Relaxed structures: GaAs/Al0.0625Ga0.9375As on In0.28125Ga0.71875As(001)

Each layer is strained to the substrate's lattice, and an alloy is one quasirandom cell.

Bulk GaAs, strained in its (001) plane (GaAs), relaxed in r2SCAN+rVV10:
{"group": "I-4m2", "cell": {"a": 4.082, "c": 5.539}, "sites": [["As", "2b", 0, 0, 0.5], ["Ga", "2d", 0, 0.5, 0.75]]}

Bulk Al0.0625Ga0.9375As, strained in its (001) plane (Al0.0625Ga0.9375As), relaxed in r2SCAN+rVV10:
{"group": "P-4m2", "cell": {"a": 8.164, "c": 11.082}, "sites": [["Al", "1b", 0.5, 0.5, 0], ["As", "4j", 0, 0.2498, 0.3752], ["As", "4j", 0, 0.25, 0.875], ["As", "4k", 0.25, 0.5, 0.625], ["As", "4k", 0.2501, 0.5, 0.1248], ["Ga", "1a", 0, 0, 0], ["Ga", "1c", 0.5, 0.5, 0.5], ["Ga", "1d", 0, 0, 0.5], ["Ga", "2g", 0, 0.5, 0.0002], ["Ga", "2g", 0, 0.5, 0.5], ["Ga", "8l", 0.2497, 0.2501, 0.2501]]}

A superlattice of the two layers (2 Al, 48 As and 46 Ga atoms), relaxed in r2SCAN:
96
Lattice="8.1643 0 0 0 8.1643 0 0 0 33.2394" pbc="T T T"
Ga 0 0 0.692
Ga 4.082 0 0.692
Ga 0 4.082 0.692
Ga 4.082 4.082 0.692
As 2.041 0 2.077
As 6.123 0 2.077
As 2.041 4.082 2.077
As 6.123 4.082 2.077
Ga 2.041 2.041 3.462
Ga 6.123 2.041 3.462
Ga 2.041 6.123 3.462
Ga 6.123 6.123 3.462
As 0 2.041 4.846
As 4.082 2.041 4.846
As 0 6.123 4.846
As 4.082 6.123 4.846
Ga 0 0 6.231
Ga 4.082 0 6.231
Ga 0 4.082 6.231
Ga 4.082 4.082 6.231
As 2.041 0 7.616
As 6.123 0 7.616
As 2.041 4.082 7.616
As 6.123 4.082 7.616
Ga 2.041 2.041 9
Ga 6.123 2.041 9
Ga 2.041 6.123 9
Ga 6.123 6.123 9
As 0 2.041 10.385
As 4.082 2.041 10.385
As 0 6.123 10.385
As 4.082 6.123 10.385
Ga 0 0 11.77
Ga 4.082 0 11.77
Ga 0 4.082 11.77
Ga 4.082 4.082 11.77
As 2.041 0 13.154
As 6.123 0 13.154
As 2.041 4.082 13.154
As 6.123 4.082 13.154
Ga 2.041 2.041 14.539
Ga 6.123 2.041 14.539
Ga 2.041 6.123 14.539
Ga 6.123 6.123 14.539
As 0 2.041 15.924
As 4.082 2.041 15.924
As 0 6.123 15.924
As 4.082 6.123 15.924
Al 0 0 17.309
Ga 4.082 0 17.311
Ga 0 4.082 17.306
Ga 4.082 4.082 17.309
As 2.04 0 18.691
As 6.124 0 18.691
As 2.041 4.082 18.694
As 6.123 4.082 18.694
Ga 2.043 2.041 20.08
Ga 6.121 2.041 20.08
Ga 2.043 6.124 20.08
Ga 6.121 6.124 20.08
As 0 2.041 21.464
As 4.082 2.042 21.466
As 0 6.123 21.464
As 4.082 6.122 21.466
Ga 0 0 22.85
Ga 4.082 0 22.85
Ga 0 4.082 22.85
Ga 4.082 4.082 22.85
As 2.041 0 24.235
As 6.123 0 24.235
As 2.042 4.082 24.233
As 6.122 4.082 24.233
Ga 2.041 2.043 25.619
Ga 6.124 2.043 25.619
Ga 2.041 6.121 25.619
Ga 6.124 6.121 25.619
As 0 2.04 27.008
As 4.082 2.041 27.006
As 0 6.124 27.008
As 4.082 6.123 27.006
Al 0 0 28.391
Ga 4.082 0 28.393
Ga 0 4.082 28.389
Ga 4.082 4.082 28.391
As 2.04 0 29.774
As 6.124 0 29.774
As 2.041 4.082 29.776
As 6.123 4.082 29.776
Ga 2.043 2.041 31.162
Ga 6.121 2.041 31.162
Ga 2.043 6.124 31.162
Ga 6.121 6.124 31.162
As 0 2.041 32.546
As 4.082 2.042 32.548
As 0 6.123 32.546
As 4.082 6.122 32.548
